Relaxed structures from a DFT study of the reaction Sb (adatom) + Si (top layer) → Sb (top layer) + Si (adatom) (incorporation of an adatom) on clean Si(001)-2×1, strained by +3.0% in its plane

They can include metastable forms, forms that only their symmetry keeps from distorting, and reference structures, such as a clean host or a free molecule. Many lattices were held, and may come from another functional. Learned potentials proposed many of the starting structures, and made any amorphous part.

A slab (32 H, 1 Sb and 112 Si atoms, net moment 1 μB), relaxed in r2SCAN+rVV10 with the first 64 atoms held:
145
Lattice="15.836 0 0 0 15.836 0 0 0 22.5" pbc="T T F"
H 1.98 0.826 6
H 5.939 0.826 6
H 9.898 0.826 6
H 13.857 0.826 6
H 1.98 3.134 6
H 5.939 3.134 6
H 9.898 3.134 6
H 13.857 3.134 6
H 1.98 4.785 6
H 5.939 4.785 6
H 9.898 4.785 6
H 13.857 4.785 6
H 1.98 7.093 6
H 5.939 7.093 6
H 9.898 7.093 6
H 13.857 7.093 6
H 1.98 8.743 6
H 5.939 8.743 6
H 9.898 8.743 6
H 13.857 8.743 6
H 1.98 11.052 6
H 5.939 11.052 6
H 9.898 11.052 6
H 13.857 11.052 6
H 1.98 12.703 6
H 5.939 12.703 6
H 9.898 12.703 6
H 13.857 12.703 6
H 1.98 15.011 6
H 5.939 15.011 6
H 9.898 15.011 6
H 13.857 15.011 6
Si 1.98 1.98 6.943
Si 5.939 1.98 6.943
Si 9.898 1.98 6.943
Si 13.857 1.98 6.943
Si 1.98 5.939 6.943
Si 5.939 5.939 6.943
Si 9.898 5.939 6.943
Si 13.857 5.939 6.943
Si 1.98 9.898 6.943
Si 5.939 9.898 6.943
Si 9.898 9.898 6.943
Si 13.857 9.898 6.943
Si 1.98 13.857 6.943
Si 5.939 13.857 6.943
Si 9.898 13.857 6.943
Si 13.857 13.857 6.943
Si 0 1.98 8.273
Si 3.959 1.98 8.273
Si 7.918 1.98 8.273
Si 11.877 1.98 8.273
Si 0 5.939 8.273
Si 3.959 5.939 8.273
Si 7.918 5.939 8.273
Si 11.877 5.939 8.273
Si 0 9.898 8.273
Si 3.959 9.898 8.273
Si 7.918 9.898 8.273
Si 11.877 9.898 8.273
Si 0 13.857 8.273
Si 3.959 13.857 8.273
Si 7.918 13.857 8.273
Si 11.877 13.857 8.273
Si 4.002 0.001 9.601
Si 7.9 0 9.599
Si 15.826 0 9.604
Si 3.972 3.961 9.605
Si 7.874 3.957 9.594
Si 11.889 3.956 9.598
Si 15.8 3.961 9.606
Si 4.006 7.917 9.599
Si 7.898 7.92 9.595
Si 11.922 7.921 9.593
Si 15.813 7.919 9.595
Si 3.978 11.879 9.595
Si 7.871 11.873 9.601
Si 11.893 11.875 9.606
Si 15.785 11.877 9.594
Si 11.936 15.834 9.588
Si 2.003 0.007 10.849
Si 9.874 3.965 10.839
Si 1.993 7.925 10.824
Si 9.916 7.919 10.822
Si 1.958 11.879 10.818
Si 9.874 11.866 10.843
Si 9.932 15.833 10.809
Si 1.966 3.984 10.863
Si 5.954 -0.001 11.025
Si 5.926 3.944 11.009
Si 13.834 3.943 11.009
Si 5.959 7.917 11.022
Si 13.868 7.922 11.015
Si 5.916 11.876 11.021
Si 13.839 11.878 11.028
Si 13.878 15.825 11.021
Si 1.99 1.997 12.138
Si 9.902 1.968 12.101
Si 1.982 5.977 12.139
Si 9.873 5.954 12.113
Si 1.957 9.901 12.086
Si 9.873 9.88 12.121
Si 1.963 13.852 12.113
Si 9.903 13.864 12.102
Si 5.935 1.975 12.41
Si 13.834 1.966 12.398
Si 5.974 5.919 12.374
Si 13.842 5.927 12.366
Si 5.945 9.9 12.406
Si 13.886 9.896 12.409
Si 5.935 13.855 12.403
Si 13.853 13.855 12.419
Si 3.841 1.931 13.63
Si 11.744 1.857 13.623
Si 0.09 2.022 13.599
Si 8.038 2.046 13.603
Si 8.051 5.856 13.594
Si 0.081 5.969 13.584
Si 3.894 5.973 13.569
Si 11.759 5.966 13.584
Si 3.822 9.874 13.586
Si 11.771 9.868 13.592
Si 0.167 9.977 13.616
Si 8.046 9.974 13.605
Si 0.115 13.747 13.63
Si 8.037 13.783 13.604
Si 3.833 13.932 13.608
Si 11.748 13.969 13.624
Si 10.844 3.921 14.31
Si 2.896 11.898 14.334
Si 10.844 11.908 14.316
Si 0.99 15.814 14.321
Si 8.936 15.832 14.328
Si 3.12 3.981 14.55
Si 0.804 4.001 14.689
Si 0.676 7.942 14.746
Si 11.093 7.916 14.749
Si 3.252 7.899 14.781
Si 3.218 0.003 14.887
Si 8.623 3.946 14.898
Si 8.622 11.886 14.905
Si 0.678 11.864 15.002
Si 11.163 15.832 15.009
Sb 8.482 7.911 15.201
Si 1.923 6.982 16.421

A slab (32 H, 1 Sb and 112 Si atoms, net moment 1 μB), relaxed in r2SCAN+rVV10 with the first 64 atoms held:
145
Lattice="15.836 0 0 0 15.836 0 0 0 22.5" pbc="T T F"
H 1.98 0.826 6
H 5.939 0.826 6
H 9.898 0.826 6
H 13.857 0.826 6
H 1.98 3.134 6
H 5.939 3.134 6
H 9.898 3.134 6
H 13.857 3.134 6
H 1.98 4.785 6
H 5.939 4.785 6
H 9.898 4.785 6
H 13.857 4.785 6
H 1.98 7.093 6
H 5.939 7.093 6
H 9.898 7.093 6
H 13.857 7.093 6
H 1.98 8.743 6
H 5.939 8.743 6
H 9.898 8.743 6
H 13.857 8.743 6
H 1.98 11.052 6
H 5.939 11.052 6
H 9.898 11.052 6
H 13.857 11.052 6
H 1.98 12.703 6
H 5.939 12.703 6
H 9.898 12.703 6
H 13.857 12.703 6
H 1.98 15.011 6
H 5.939 15.011 6
H 9.898 15.011 6
H 13.857 15.011 6
Si 1.98 1.98 6.943
Si 5.939 1.98 6.943
Si 9.898 1.98 6.943
Si 13.857 1.98 6.943
Si 1.98 5.939 6.943
Si 5.939 5.939 6.943
Si 9.898 5.939 6.943
Si 13.857 5.939 6.943
Si 1.98 9.898 6.943
Si 5.939 9.898 6.943
Si 9.898 9.898 6.943
Si 13.857 9.898 6.943
Si 1.98 13.857 6.943
Si 5.939 13.857 6.943
Si 9.898 13.857 6.943
Si 13.857 13.857 6.943
Si 0 1.98 8.273
Si 3.959 1.98 8.273
Si 7.918 1.98 8.273
Si 11.877 1.98 8.273
Si 0 5.939 8.273
Si 3.959 5.939 8.273
Si 7.918 5.939 8.273
Si 11.877 5.939 8.273
Si 0 9.898 8.273
Si 3.959 9.898 8.273
Si 7.918 9.898 8.273
Si 11.877 9.898 8.273
Si 0 13.857 8.273
Si 3.959 13.857 8.273
Si 7.918 13.857 8.273
Si 11.877 13.857 8.273
Si 7.892 0.001 9.59
Si 11.923 0.004 9.592
Si 15.82 0.001 9.601
Si 3.974 3.961 9.596
Si 7.884 3.957 9.612
Si 11.888 3.957 9.609
Si 15.786 3.962 9.584
Si 4.006 7.92 9.598
Si 7.897 7.917 9.597
Si 11.918 7.914 9.6
Si 15.819 7.916 9.603
Si 3.983 11.879 9.602
Si 7.872 11.875 9.603
Si 11.896 11.875 9.597
Si 15.8 11.879 9.598
Si 4.002 15.834 9.593
Si 2.001 0.01 10.836
Si 9.91 0.005 10.81
Si 1.949 3.962 10.817
Si 2.002 7.91 10.837
Si 9.91 7.904 10.834
Si 1.968 11.879 10.838
Si 9.884 11.857 10.836
Si 9.887 3.95 10.877
Si 5.949 0.003 11.01
Si 13.873 0.018 11.016
Si 5.916 3.966 11.012
Si 13.847 3.969 11.005
Si 5.956 7.921 11.02
Si 13.87 7.908 11.022
Si 5.924 11.881 11.037
Si 13.843 11.884 11.011
Si 9.896 1.944 12.14
Si 1.972 1.992 12.104
Si 1.973 5.93 12.109
Si 9.89 5.945 12.141
Si 2.002 9.9 12.116
Si 9.869 9.873 12.12
Si 2.002 13.858 12.117
Si 9.877 13.862 12.074
Si 5.909 1.986 12.374
Si 13.884 2.004 12.389
Si 5.93 5.939 12.396
Si 13.869 5.929 12.408
Si 5.948 9.893 12.412
Si 13.852 9.9 12.38
Si 5.954 13.876 12.41
Si 13.841 13.871 12.389
Si 3.831 1.904 13.602
Si 7.989 1.938 13.58
Si 11.796 1.96 13.589
Si 0.126 2.107 13.623
Si 0.124 5.816 13.629
Si 8.024 5.912 13.59
Si 11.768 5.926 13.609
Si 3.837 6.016 13.609
Si 3.853 9.797 13.613
Si 0.108 9.912 13.583
Si 11.761 9.852 13.594
Si 8.046 9.956 13.609
Si 0.104 13.849 13.584
Si 8.078 13.809 13.592
Si 11.725 13.901 13.583
Si 3.856 13.967 13.613
Si 1.03 0.056 14.3
Si 2.943 3.961 14.313
Si 1.027 7.868 14.304
Si 10.807 11.871 14.334
Si 3.15 11.882 14.425
Si 8.711 3.915 14.646
Si 11.034 3.932 14.641
Si 0.861 11.881 14.635
Si 11.178 0.024 14.81
Si 11.134 7.894 14.759
Si 8.584 15.815 14.767
Si 3.249 0.022 14.95
Si 3.247 7.904 14.946
Si 8.587 11.887 14.894
Si 0.716 3.96 15.02
Sb 8.517 7.917 15.229
Si 9.831 0.974 16.407
